Relaxed point defects in BiNbO4 (Cmc21)

Each is one defect in a periodic cell, named by the atoms that it adds and removes. Nearby atoms may have rearranged, and its site needn't be the most stable one. Unless it was free, the lattice is the bulk crystal's, which may come from another functional.

N in place of one O atom (Bi8NNb8O31, charge +1), loosely relaxed in r2SCAN:
48
Lattice="-5.8723 -7.5509 0 -1.9574 7.5509 5.6441 -1.9574 7.5509 -5.6441" pbc="T T T"
O -3.825 4.59 -4.006
O -6.138 2.866 -3.891
O -6.216 -0.178 -3.769
O -3.534 7.34 -3.705
O -3.926 1.307 -2.995
Bi -1.984 4.66 -2.696
Nb -6.003 1.324 -2.613
Bi -5.806 4.691 -2.565
Nb -3.924 8.898 -2.641
O -7.814 1.386 -2.041
O -5.651 2.908 -1.275
O -2.031 2.911 -1.322
O -4.067 10.489 -1.164
O -7.689 4.709 -1.069
O -5.434 0.279 -0.969
O -3.944 4.854 -1.038
O -5.763 -2.9 -0.944
O -2.187 0.288 -0.875
O -7.478 7.698 -0.942
O -4.259 7.835 -0.876
Bi -5.83 -4.987 -0.28
O -1.931 6.367 -0.1
O -3.911 13.689 -0.078
Nb -5.943 -1.204 0.058
Bi -7.872 2.845 0.148
Bi -3.909 2.854 0.194
Nb -7.907 6.278 0.243
Nb -4.012 6.371 0.24
Bi -5.896 10.402 0.221
Nb -2.079 -1.21 0.298
O -3.905 -1.419 0.591
O -5.862 6.096 0.67
O -5.928 2.661 1.591
O -3.85 4.543 1.648
O -7.911 4.616 1.587
O -3.833 10.244 1.67
O -1.626 2.847 1.837
O -6.04 -1.959 2.018
O -3.54 7.226 1.98
N -6.035 -0.573 2.09
O -3.848 1.385 2.659
Bi -5.844 4.557 2.823
Nb -5.858 1.111 2.969
Nb -4.029 8.758 2.994
Bi -2.155 4.754 3.221
O -7.81 1.479 3.386
O -5.757 2.77 4.308
O -4.054 4.813 4.591

N in place of one O atom (Bi8NNb8O31, charge +3), loosely relaxed in r2SCAN:
48
Lattice="-5.8723 -7.5509 0 -1.9574 7.5509 5.6441 -1.9574 7.5509 -5.6441" pbc="T T T"
O -5.713 0.06 -4.077
O -5.977 2.795 -3.859
O -3.955 4.723 -3.913
O -3.478 7.343 -3.535
Bi -2.077 4.682 -2.655
Nb -5.801 1.349 -2.534
Bi -5.91 4.813 -2.393
Nb -3.758 8.842 -2.403
O -3.965 1.601 -2.197
O -7.787 1.659 -2.145
O -5.987 -0.304 -1.447
O -1.845 2.974 -1.22
O -7.967 4.62 -1.223
O -4.242 10.516 -1.233
O -3.76 4.817 -1.126
O -5.848 2.864 -0.981
O -5.506 -2.711 -0.824
O -1.945 0.304 -0.808
O -3.955 7.897 -0.741
O -5.915 6.111 -0.234
Bi -7.872 2.809 0.079
Bi -3.811 2.856 0.052
Nb -5.994 -1.076 0.273
Nb -7.779 6.251 0.261
Bi -5.935 10.553 0.312
O -3.915 13.497 0.294
Bi -5.934 -4.511 0.379
Nb -1.819 -1.144 0.403
Nb -3.987 6.267 0.353
O -2.027 6.245 0.537
O -4.025 -0.692 0.987
O -6.166 0.853 0.988
O -7.583 4.616 1.459
O -4.235 4.587 1.487
O -5.934 -2.662 1.684
O -4.122 10.33 1.737
O -1.851 2.842 1.816
O -4.318 7.263 2.021
N -4.294 -0.382 2.382
O -3.858 0.943 2.651
O -7.932 1.363 2.849
Nb -5.953 1.065 2.898
Bi -1.902 4.711 3.062
Bi -5.889 4.948 3.121
Nb -3.903 8.826 3.091
O -5.663 2.849 3.565
O -6.192 -0.123 4.346
O -4.388 4.954 4.854

N in place of one O atom (Bi8NNb8O31, atomic moments summing to 0.7 μB), loosely relaxed in r2SCAN:
48
Lattice="-5.8723 -7.5509 0 -1.9574 7.5509 5.6441 -1.9574 7.5509 -5.6441" pbc="T T T"
O -4.086 4.622 -4.151
O -5.78 2.647 -3.966
O -4.278 7.223 -3.656
O -5.561 -0.318 -3.605
O -7.828 1.285 -2.988
Bi -5.921 4.719 -2.661
Bi -1.987 4.662 -2.727
Nb -5.756 1.207 -2.491
Nb -3.844 8.703 -2.524
O -3.905 1.483 -2.19
O -6.002 -2.343 -1.432
O -6.034 3.024 -1.319
O -1.81 2.976 -1.255
O -3.72 10.428 -1.327
O -3.848 4.812 -1.159
O -7.95 4.947 -1.11
O -3.561 7.769 -0.855
O -1.753 0.331 -0.798
O -8.042 7.926 -0.779
O -6.172 0.466 -0.747
O -3.935 -1.391 -0.09
O -5.884 6.237 0.038
Bi -7.774 2.862 0.146
Bi -3.752 2.898 0.054
Bi -5.97 10.452 0.1
Nb -5.99 -1.282 0.169
Nb -2.069 -1.244 0.23
Nb -4.033 6.254 0.3
Nb -7.96 6.355 0.269
Bi -5.803 -5.056 0.447
O -1.941 6.108 0.552
O -3.947 13.761 0.646
N -5.782 -3.059 1.456
O -7.761 4.579 1.549
O -3.928 4.623 1.509
O -2.065 2.655 1.656
O -4.001 10.271 1.703
O -5.798 2.708 1.764
O -5.537 -0.26 1.952
O -4.176 7.294 1.991
O -7.797 1.265 2.886
Nb -5.746 1.242 3.036
Bi -1.966 4.571 2.953
Bi -6.005 4.711 3.043
Nb -3.798 8.828 3.065
O -3.874 1.47 3.477
O -6.01 3.044 4.472
O -3.718 4.82 4.5

N in place of one O atom (Bi8NNb8O31, charge +2, atomic moments summing to 0.7 μB), loosely relaxed in r2SCAN:
48
Lattice="-5.8723 -7.5509 0 -1.9574 7.5509 5.6441 -1.9574 7.5509 -5.6441" pbc="T T T"
O -3.936 4.54 -4.044
O -6.189 2.778 -3.83
O -5.934 -0.25 -3.616
O -3.742 7.263 -3.601
Bi -1.963 4.627 -2.793
Bi -5.745 4.714 -2.598
Nb -5.838 1.28 -2.549
O -3.938 1.562 -2.511
Nb -3.801 8.806 -2.525
O -7.814 1.322 -2.042
O -1.871 2.952 -1.274
O -5.857 -2.439 -1.243
O -5.801 3.057 -1.191
O -7.838 4.842 -1.168
O -3.917 4.864 -1.155
O -4.041 10.521 -1.198
O -2.106 0.329 -0.777
O -4.217 7.837 -0.77
O -7.638 7.866 -0.761
O -5.654 0.546 -0.651
N -5.881 -3.002 -0.036
Bi -3.878 2.834 0.013
Bi -7.794 2.883 0.042
Bi -5.881 -5.214 0.059
Bi -5.878 10.429 0.135
Nb -7.859 6.288 0.224
Nb -2.025 -1.223 0.272
Nb -3.909 6.317 0.264
O -1.97 6.345 0.3
O -3.924 13.71 0.286
Nb -5.873 -0.959 0.43
O -5.891 5.902 0.549
O -3.933 -1.379 0.586
O -5.927 2.684 1.628
O -3.825 4.484 1.554
O -7.892 4.566 1.569
O -3.933 10.184 1.646
O -1.607 2.737 1.813
O -3.986 7.13 2.094
O -5.973 -0.426 2.241
Bi -5.871 4.715 2.632
O -3.879 1.466 2.96
Nb -3.872 8.776 3.026
Nb -5.758 1.361 3.106
Bi -2.13 4.67 3.082
O -7.847 1.318 3.246
O -5.952 2.908 4.366
O -3.93 4.863 4.526

One interstitial Ag atom (AgBi8Nb8O32, charge +1), loosely relaxed in r2SCAN:
49
Lattice="-5.8723 -7.5509 0 -1.9574 7.5509 5.6441 -1.9574 7.5509 -5.6441" pbc="T T T"
O -3.859 4.587 -4.143
O -5.905 2.636 -3.913
O -5.988 -0.357 -3.603
O -3.735 7.221 -3.575
Bi -5.853 4.619 -2.813
Bi -1.943 4.641 -2.806
Nb -5.887 1.213 -2.553
Nb -3.875 8.802 -2.579
O -3.903 1.331 -2.418
O -7.821 1.439 -2.191
O -1.946 3.029 -1.265
O -3.925 10.603 -1.312
O -5.816 -2.649 -1.173
O -5.812 2.992 -1.248
O -7.775 4.832 -1.226
O -3.893 4.842 -1.204
O -7.614 7.83 -0.757
O -4.008 7.818 -0.757
O -5.803 0.355 -0.707
O -2.053 0.465 -0.659
Bi -5.864 10.683 -0.171
Bi -5.843 -4.67 -0.017
Bi -7.777 2.816 -0.028
Bi -3.87 2.776 -0.002
Nb -5.833 -1.272 0.219
Nb -1.987 -1.164 0.248
Nb -7.89 6.185 0.174
Nb -3.856 6.181 0.187
O -3.912 13.7 0.218
O -1.934 6.069 0.359
O -3.894 -1.408 0.53
O -5.849 5.962 0.504
Ag -5.85 8.251 0.947
O -5.846 -3.011 1.513
O -3.861 4.447 1.507
O -7.872 4.522 1.479
O -5.935 2.605 1.655
O -1.848 2.623 1.666
O -3.841 10.165 1.749
O -5.956 -0.365 2.066
O -3.804 7.174 2.073
Bi -5.874 4.639 2.7
Bi -1.903 4.673 2.761
Nb -5.824 1.207 3.063
O -3.88 1.429 3.132
Nb -3.811 8.766 3.092
O -7.783 1.35 3.444
O -5.833 3.015 4.312
O -3.96 5.052 4.413

One interstitial Ag atom (AgBi8Nb8O32, charge +3), loosely relaxed in r2SCAN:
49
Lattice="-5.8723 -7.5509 0 -1.9574 7.5509 5.6441 -1.9574 7.5509 -5.6441" pbc="T T T"
O -3.929 4.406 -4.618
O -5.882 2.45 -4.05
O -6.011 -0.561 -3.57
O -3.739 7.121 -3.557
Bi -5.807 4.576 -2.78
Nb -5.93 1.039 -2.634
Nb -3.99 8.732 -2.637
O -3.916 1.32 -2.509
O -7.814 1.232 -2.295
Bi -2.024 5.261 -1.968
O -7.519 5.431 -1.585
O -5.99 2.943 -1.318
O -2.031 3.198 -1.284
O -3.711 10.54 -1.304
O -5.774 -2.615 -1.108
O -4.096 4.968 -1.104
O -5.786 0.311 -0.743
O -3.956 7.923 -0.717
O -1.963 0.653 -0.584
O -7.76 8.113 -0.629
Bi -7.742 2.278 -0.106
Bi -5.928 -4.687 -0.012
Nb -7.695 6.323 0.043
Nb -2.023 -1.106 0.09
Bi -4.022 2.947 0.078
O -1.978 6.044 0.069
Bi -6.191 9.879 0.099
O -3.909 13.668 0.054
Nb -5.754 -1.212 0.393
Nb -3.936 6.446 0.449
O -5.86 6.308 0.612
O -3.903 -1.246 0.706
O -7.826 4.344 0.903
Ag -3.919 11.881 0.943
O -5.884 -2.996 1.534
O -5.856 2.585 1.64
O -3.918 4.597 1.556
O -3.884 10.028 1.563
O -1.943 2.625 1.677
O -6.321 -0.289 2.033
O -3.594 7.343 2.115
Bi -1.858 4.599 2.856
Bi -5.872 4.689 2.851
Nb -5.979 1.28 3.05
O -3.947 1.248 3.176
Nb -3.966 8.935 3.158
O -7.826 1.661 3.438
O -4.283 5.523 4.156
O -5.715 3.07 4.347

One interstitial Ag atom (AgBi8Nb8O32, charge +2, atomic moments summing to 0.9 μB), loosely relaxed in r2SCAN:
49
Lattice="-5.8723 -7.5509 0 -1.9574 7.5509 5.6441 -1.9574 7.5509 -5.6441" pbc="T T T"
O -4.032 4.434 -4.532
O -5.926 2.475 -4.067
O -6.056 -0.559 -3.563
O -3.728 7.129 -3.56
Bi -5.8 4.584 -2.803
Nb -5.934 1.044 -2.635
O -3.924 1.324 -2.648
Nb -3.983 8.732 -2.638
O -7.814 1.322 -2.343
Bi -2.026 5.242 -1.957
O -7.581 5.39 -1.564
O -5.937 2.942 -1.334
O -2.052 3.168 -1.303
O -3.73 10.58 -1.291
O -5.782 -2.635 -1.11
O -4.09 4.967 -1.102
O -5.808 0.309 -0.769
O -3.901 7.923 -0.735
O -2.145 0.611 -0.608
O -7.631 8.108 -0.622
Bi -7.744 2.356 -0.089
Bi -5.933 -4.685 0.018
O -3.906 13.851 -0.026
Nb -2.001 -1.136 0.076
Bi -3.998 2.916 0.077
O -1.978 6.015 0.079
Nb -7.742 6.298 0.052
Bi -6.186 9.946 0.145
Nb -5.764 -1.214 0.388
Nb -3.964 6.443 0.442
O -5.853 6.371 0.623
O -3.926 -1.218 0.673
O -7.703 4.387 0.94
Ag -3.915 11.938 0.99
O -5.881 -2.989 1.532
O -3.94 4.579 1.536
O -3.777 9.941 1.545
O -5.868 2.575 1.695
O -1.945 2.643 1.668
O -6.3 -0.294 2.042
O -3.573 7.267 2.139
Bi -5.875 4.663 2.836
Bi -1.88 4.631 2.857
Nb -5.973 1.253 3.101
O -3.928 1.26 3.137
Nb -3.959 8.903 3.117
O -7.83 1.554 3.529
O -4.201 5.405 4.179
O -5.738 3.054 4.363

One interstitial Ag atom (AgBi8Nb8O32, charge -1), loosely relaxed in r2SCAN:
49
Lattice="-5.8723 -7.5509 0 -1.9574 7.5509 5.6441 -1.9574 7.5509 -5.6441" pbc="T T T"
O -5.668 2.165 -4.306
O -4.147 4.642 -4.248
O -3.82 7.732 -3.964
O -6.045 -0.422 -3.703
Nb -5.719 1.196 -2.597
O -7.69 1.78 -2.626
Bi -5.923 4.382 -2.589
Bi -1.898 4.547 -2.621
Nb -3.657 9.14 -2.552
Ag -5.579 6.893 -2.457
O -3.846 1.052 -2.421
O -1.987 2.822 -1.251
O -3.858 10.655 -1.277
O -5.967 -2.895 -1.175
O -6.348 -0.192 -1.226
O -1.558 0.092 -1.042
O -7.957 7.649 -1.03
O -3.721 7.793 -1.045
O -5.735 2.285 -0.88
O -7.484 4.598 -0.874
O -4.027 4.601 -0.94
O -3.95 -1.112 -0.086
Bi -5.778 -4.73 0.147
Bi -5.839 10.442 0.08
Nb -6.043 -1.327 0.192
Nb -4.047 6.268 0.154
O -3.962 13.437 0.235
Nb -2.129 -1.215 0.31
Bi -7.67 2.747 0.326
Bi -3.874 2.802 0.338
Nb -7.996 6.183 0.293
O -1.999 5.864 0.488
O -5.878 6.318 0.498
O -5.478 -2.96 1.388
O -5.87 0 1.68
O -5.83 2.893 1.694
O -1.893 3.053 1.717
O -7.91 4.513 1.676
O -3.98 4.697 1.691
O -4.106 10.297 1.737
O -3.705 7.394 1.771
O -7.769 1.653 2.942
Bi -5.911 4.754 3.018
Bi -2.208 4.878 2.984
Nb -5.848 1.311 3.084
O -3.885 1.584 3.123
Nb -3.818 8.748 3.074
O -5.888 2.971 4.395
O -3.961 4.859 4.393

One interstitial Cl atom (Bi8ClNb8O32, charge +1), loosely relaxed in r2SCAN:
49
Lattice="-5.8723 -7.5509 0 -1.9574 7.5509 5.6441 -1.9574 7.5509 -5.6441" pbc="T T T"
O -3.795 4.463 -4.395
O -6.085 2.68 -3.844
O -6.084 -0.259 -3.517
O -3.697 6.929 -3.472
Bi -2.065 4.626 -2.769
Bi -6.053 4.698 -2.676
O -3.988 1.413 -2.559
Nb -3.837 8.555 -2.582
Nb -5.882 1.286 -2.426
O -7.931 1.259 -2.045
O -4.037 4.971 -1.367
O -7.724 5.41 -1.367
O -4.568 10.221 -1.323
Cl -3.367 11.388 -1.258
O -5.833 -2.558 -1.198
O -6.106 3.066 -1.187
O -2.024 3.066 -1.137
O -4.39 7.758 -0.823
O -5.763 0.533 -0.561
O -2.313 0.491 -0.57
O -7.363 8.004 -0.638
Bi -5.965 -4.586 0.121
Nb -4.003 6.154 0.083
O -3.888 14.042 0.086
Nb -1.877 -1.296 0.207
Nb -5.761 -1.232 0.2
O -2.049 6.259 0.28
Bi -7.538 2.491 0.402
Nb -7.788 6.278 0.383
Bi -3.653 2.489 0.477
Bi -6.009 9.987 0.451
O -3.936 -1.403 0.555
O -5.857 6.039 0.727
O -7.959 4.537 1.318
O -6.086 -2.849 1.515
O -1.745 2.295 1.547
O -3.743 4.506 1.537
O -5.923 2.7 1.815
O -3.879 10.171 1.87
O -6.19 -0.249 2.058
O -3.779 7.288 2.084
O -3.926 1.181 2.545
Bi -2.031 5.761 2.567
Bi -5.668 4.674 2.921
Nb -5.719 1.211 3.262
Nb -3.86 8.775 3.26
O -7.804 1.334 3.544
O -3.964 5.361 4.207
O -5.533 2.981 4.402

One interstitial Cl atom (Bi8ClNb8O32, atomic moments summing to 0.9 μB), loosely relaxed in r2SCAN:
49
Lattice="-5.8723 -7.5509 0 -1.9574 7.5509 5.6441 -1.9574 7.5509 -5.6441" pbc="T T T"
O -4.085 4.819 -4.122
O -5.66 2.688 -3.879
O -3.797 7.377 -3.732
O -5.992 -0.432 -3.536
Bi -1.977 4.744 -2.781
Bi -5.922 4.62 -2.684
Nb -5.737 1.194 -2.582
O -7.767 1.681 -2.557
Nb -3.745 8.838 -2.567
O -3.893 1.199 -2.143
O -1.933 3.049 -1.282
O -4.046 10.499 -1.282
O -5.845 2.926 -1.222
O -5.88 -2.684 -1.142
O -7.816 4.757 -1.076
O -3.938 4.841 -1.075
O -8.204 7.625 -1.025
O -3.528 7.643 -0.987
O -6.245 0.314 -0.817
O -1.611 0.513 -0.769
Bi -5.937 -4.646 0.047
O -3.952 -1.065 0.125
Nb -2.063 -1.077 0.149
Bi -7.708 2.821 0.077
Bi -3.851 2.871 0.081
Bi -5.874 10.74 0.056
Nb -5.986 -1.238 0.202
Nb -7.968 6.245 0.25
Nb -3.981 6.293 0.285
Cl -5.872 8.204 0.407
O -2.01 5.926 0.527
O -3.927 13.503 0.472
O -5.901 5.69 0.581
O -5.732 -2.977 1.505
O -5.847 2.675 1.598
O -1.907 2.758 1.616
O -7.923 4.438 1.614
O -3.889 4.517 1.622
O -4.222 10.333 1.755
O -5.907 -0.322 1.966
O -3.784 7.202 2.097
Bi -5.923 4.66 2.716
Bi -1.987 4.702 2.789
Nb -5.762 1.229 3.045
O -7.824 1.656 2.97
Nb -3.805 8.858 3.037
O -3.884 1.293 3.078
O -5.759 2.9 4.382
O -3.88 5.089 4.41

One interstitial Cl atom (Bi8ClNb8O32, charge -1), loosely relaxed in r2SCAN:
49
Lattice="-5.8723 -7.5509 0 -1.9574 7.5509 5.6441 -1.9574 7.5509 -5.6441" pbc="T T T"
O -4.102 4.931 -4.092
O -5.628 2.722 -3.796
O -4.11 7.544 -3.777
O -5.877 -0.46 -3.424
O -7.77 1.529 -2.689
Bi -1.979 4.759 -2.707
Bi -5.89 4.668 -2.638
Nb -5.717 1.218 -2.517
Nb -3.758 8.889 -2.518
O -3.88 1.235 -2.072
O -1.861 3.02 -1.279
O -3.916 10.528 -1.258
O -5.887 2.958 -1.196
O -5.983 -2.622 -1.071
O -7.841 4.845 -0.992
O -3.859 4.823 -0.996
O -3.59 7.618 -0.993
O -8.241 7.677 -1.011
O -1.511 0.518 -0.772
O -6.257 0.4 -0.744
O -3.944 -1.08 -0.072
Bi -5.928 -4.601 0.132
Bi -5.868 10.768 0.082
Nb -2.084 -1.054 0.178
Bi -7.692 2.874 0.18
Bi -3.857 2.909 0.187
Nb -6.003 -1.174 0.267
Nb -7.94 6.316 0.315
Nb -4.041 6.315 0.361
Cl -5.917 8.144 0.43
O -5.892 5.566 0.584
O -3.908 13.657 0.603
O -2.006 6.097 0.651
O -5.666 -2.906 1.546
O -5.814 2.75 1.617
O -1.915 2.845 1.659
O -7.932 4.469 1.699
O -3.867 4.565 1.69
O -4.26 10.352 1.805
O -5.648 -0.257 1.985
O -3.941 7.175 2.165
O -7.829 1.518 2.722
Bi -5.93 4.728 2.794
Bi -1.991 4.747 2.907
Nb -5.769 1.297 3.098
Nb -3.803 8.867 3.077
O -3.915 1.521 3.248
O -5.963 2.961 4.359
O -3.789 5.131 4.407
